Relaxed structures from a DFT study of the aqueous cleavage of the Si-N bond of Si(NH2)3-NHSiH3 (a cluster model of silicon nitride) by OH⁻ with N(CH3)4⁺; 3 further explicit waters, its parts already together

They can include metastable forms and fragments. Learned potentials proposed many of the starting structures.

The reactants' complex (4 C, 29 H, 5 N, 4 O and 2 Si atoms, singlet), relaxed in B3LYP-D4 in a continuum of water:
44
pbc="F F F"
N -0.916 1.957 -0.777
Si 0.72 2.115 -0.224
N 1.466 3.135 -1.405
N 1.117 2.811 1.296
N 1.301 0.502 -0.096
Si 2.677 -0.051 0.782
O 1.279 -0.346 -3.84
C -1.132 -0.363 2.457
N -1.666 -1.662 1.932
C -0.538 -2.636 1.77
C -2.671 -2.217 2.894
C -2.32 -1.434 0.603
O 0.436 -1.802 -1.891
O 3.14 1.362 -3.044
O -0.893 1.169 -3.582
H -1.505 1.279 -0.296
H -1.445 2.821 -0.902
H 2.129 3.846 -1.1
H 0.908 3.486 -2.181
H 1.076 3.819 1.427
H 0.881 2.328 2.161
H 0.895 -0.204 -0.723
H 2.45 -0.075 2.253
H 3.881 0.791 0.55
H 2.977 -1.439 0.346
H 1.386 -0.776 -4.7
H -0.669 -0.547 3.433
H -1.966 0.342 2.555
H -0.39 0.016 1.745
H -0.947 -3.584 1.4
H 0.176 -2.224 1.048
H -0.058 -2.779 2.745
H -3.485 -1.491 3.004
H -3.053 -3.163 2.493
H -2.175 -2.383 3.858
H -1.572 -1.028 -0.087
H -3.143 -0.721 0.737
H -2.7 -2.393 0.232
H -0.527 -1.84 -1.982
H 0.76 -1.272 -2.707
H 2.464 0.696 -3.38
H 2.615 1.96 -2.465
H -0.076 0.598 -3.715
H -0.889 1.397 -2.623

The products' complex (4 C, 29 H, 5 N, 4 O and 2 Si atoms, singlet), relaxed in B3LYP-D4 in a continuum of water:
44
pbc="F F F"
N -0.596 0.23 -2.725
Si -1.487 0.347 -1.229
N -2.287 -1.12 -0.679
N -2.838 1.34 -1.661
N 0.875 2.927 -3.041
Si 0.068 4.377 -2.558
O -0.475 0.816 -0.082
C 0.014 -2.186 2.125
N 1.438 -2.11 1.663
C 2.205 -3.271 2.218
C 1.481 -2.149 0.164
C 2.051 -0.829 2.147
O 1.959 1.647 -0.658
O -3.468 -0.364 1.78
O -1.241 1.288 2.33
H 0.305 -0.245 -2.681
H 1.783 2.153 -1.482
H -0.92 1.097 1.375
H -1.666 -1.858 -0.348
H -3.591 1.459 -0.987
H -2.67 2.218 -2.146
H 1.468 2.978 -3.87
H -1.003 4.852 -3.481
H -0.561 4.137 -1.236
H 1.075 5.463 -2.447
H 0.311 2.061 -3.071
H -0.531 -1.331 1.711
H -0.419 -3.126 1.764
H 0.002 -2.154 3.22
H 3.244 -3.199 1.874
H 1.745 -4.198 1.853
H 2.16 -3.227 3.312
H 1.022 -3.087 -0.171
H 0.922 -1.288 -0.217
H 2.529 -2.099 -0.154
H 3.089 -0.786 1.796
H 2.017 -0.821 3.243
H 1.475 0.008 1.74
H -2.951 -1.538 -1.332
H 1.042 1.308 -0.418
H -2.748 0.224 2.101
H -1.102 -0.108 -3.543
H -3.123 -0.67 0.898
H -0.605 0.836 2.903

An intermediate (4 C, 29 H, 5 N, 4 O and 2 Si atoms, singlet), relaxed in B3LYP-D4 in a continuum of water:
44
pbc="F F F"
N -3.304 -1.472 1.279
Si -2.394 -0.087 0.667
N -2.943 0.814 -0.716
N -1.523 -1.391 -0.642
N -0.793 0.165 1.347
Si -0.366 1.387 2.471
O -3.15 1.067 1.764
C 2.687 1.651 -0.477
N 1.946 1.186 -1.694
C 1.93 -0.313 -1.723
C 2.629 1.703 -2.924
C 0.538 1.701 -1.647
O 2.324 -1.741 1.762
O 0.307 -3.018 0.762
O -1.42 -3.034 2.776
H -3.506 -2.244 0.646
H -4.156 -1.249 1.791
H -3.325 1.745 -0.573
H -2.5 0.742 -1.627
H -0.942 -0.897 -1.323
H -2.208 -1.921 -1.186
H -0.032 -0.451 1.072
H -0.615 2.772 1.984
H 1.1 1.274 2.715
H -1.03 1.273 3.8
H -3.274 0.742 2.665
H 2.686 2.747 -0.466
H 2.178 1.261 0.411
H 3.714 1.269 -0.527
H 2.965 -0.672 -1.753
H 1.385 -0.638 -2.617
H 1.427 -0.674 -0.819
H 3.655 1.315 -2.942
H 2.634 2.798 -2.884
H 2.073 1.355 -3.802
H 0.57 2.797 -1.636
H 0.058 1.321 -0.739
H 0.008 1.343 -2.537
H 2.31 -0.868 1.345
H 1.537 -2.247 1.343
H -0.891 -2.079 -0.164
H 0.566 -3.881 0.409
H -0.735 -3.089 2.04
H -2.12 -2.464 2.37

An intermediate (4 C, 29 H, 5 N, 4 O and 2 Si atoms, singlet), relaxed in B3LYP-D4 in a continuum of water:
44
pbc="F F F"
N -2.765 -1.257 -0.233
Si -2.104 0.01 0.844
N -2.769 0.335 2.464
N -0.811 -1.121 1.582
N -0.836 1.067 0.217
Si -1.063 2.555 -0.594
O -3.349 1.177 0.191
C 2.844 0.661 -1.497
N 2.6 -0.808 -1.328
C 1.227 -1.146 -1.829
C 2.709 -1.166 0.124
C 3.621 -1.579 -2.109
O -2.044 -0.647 -2.846
O -1.274 2.406 3.486
O 0.73 0.312 3.3
H -2.498 -2.217 -0.022
H -3.771 -1.231 -0.398
H -2.599 -0.372 3.177
H -3.75 0.605 2.495
H -0.193 -1.519 0.873
H -1.219 -1.924 2.065
H 0.124 0.84 0.463
H -1.733 3.636 0.179
H -1.786 2.438 -1.894
H 0.297 3.079 -0.93
H -3.55 1.038 -0.743
H 3.852 0.891 -1.131
H 2.758 0.907 -2.562
H 2.092 1.208 -0.918
H 0.494 -0.566 -1.258
H 1.06 -2.22 -1.689
H 1.173 -0.885 -2.892
H 2.51 -2.238 0.234
H 1.971 -0.582 0.684
H 3.724 -0.928 0.466
H 3.529 -1.303 -3.167
H 3.425 -2.649 -1.976
H 4.617 -1.321 -1.731
H -2.259 -0.874 -1.891
H -1.852 0.303 -2.829
H -1.87 1.678 3.115
H -1.596 2.559 4.386
H 0.169 1.098 3.457
H 0.166 -0.25 2.661

An intermediate (4 C, 29 H, 5 N, 4 O and 2 Si atoms, singlet), relaxed in B3LYP-D4 in a continuum of water:
44
pbc="F F F"
N 0.853 0.501 -2.135
Si 0.313 -1.363 -1.63
N 0.177 -1.734 -3.315
N 1.789 -1.565 -0.754
N -0.263 -3.18 -1.149
Si -2.011 -3.506 -1.312
O -1.025 -0.754 -0.847
C 1.081 3.457 2.752
N 0.403 2.564 1.758
C 0.297 3.272 0.441
C 1.201 1.307 1.588
C -0.971 2.219 2.249
O -1.057 -1.452 1.869
O -1.821 1.406 -1.841
O 0.2 -3.731 1.427
H 1.318 0.994 -1.369
H 1.134 -3.685 1.677
H -0.558 -2.324 1.763
H 0.506 -1.117 -4.051
H 2.423 -0.795 -0.564
H 1.906 -2.31 -0.074
H 0.281 -3.867 -1.682
H -2.58 -2.813 -2.485
H -2.169 -4.97 -1.505
H -2.698 -3.109 -0.07
H -0.026 1.027 -2.318
H 0.485 4.37 2.864
H 1.15 2.925 3.709
H 2.083 3.698 2.376
H -0.276 4.195 0.588
H -0.218 2.615 -0.268
H 1.309 3.502 0.087
H 1.287 0.814 2.564
H 0.677 0.655 0.883
H 2.192 1.572 1.203
H -0.876 1.695 3.207
H -1.539 3.148 2.374
H -1.453 1.572 1.507
H 0.033 -2.675 -3.667
H -1.096 -1.111 0.947
H -2.502 1.214 -2.501
H 1.467 0.578 -2.95
H -1.416 0.15 -1.239
H -0.011 -3.388 -0.106

An intermediate (4 C, 29 H, 5 N, 4 O and 2 Si atoms, singlet), relaxed in B3LYP-D4 in a continuum of water:
44
pbc="F F F"
N 0.362 2.449 -2.901
Si 0.164 0.574 -2.065
N -0.5 0.059 -3.592
N 1.903 0.567 -1.865
N 0.101 -1.344 -1.445
Si 1.27 -2.539 -2.047
O -0.782 1.126 -0.882
C -0.634 -1.259 2.376
N 0.23 -0.153 2.903
C -0.627 1.034 3.227
C 0.933 -0.617 4.143
C 1.243 0.233 1.866
O -3.062 -0.195 -0.502
O -0.232 3.345 0.31
O -2.371 -2.286 -2.008
H 0.961 2.494 -3.731
H -2.488 -3.151 -1.591
H -2.217 0.332 -0.619
H -0.863 0.741 -4.251
H 2.423 1.438 -1.94
H 2.31 0.011 -1.118
H 0.152 -1.303 -0.424
H 0.747 -3.903 -1.777
H 1.454 -2.368 -3.501
H 2.553 -2.373 -1.328
H 0.743 3.109 -2.217
H -1.16 -0.898 1.485
H 0.008 -2.111 2.123
H -1.353 -1.54 3.154
H -1.134 1.356 2.31
H 0.018 1.835 3.607
H -1.359 0.738 3.987
H 0.178 -0.894 4.889
H 1.553 -1.484 3.887
H 1.558 0.203 4.517
H 1.868 1.037 2.274
H 1.856 -0.647 1.635
H 0.711 0.575 0.971
H -1.069 -0.783 -3.625
H -2.875 -1.025 -1.036
H -0.675 4.039 -0.197
H -0.553 2.818 -3.172
H -0.454 2.475 -0.181
H -0.893 -1.719 -1.648
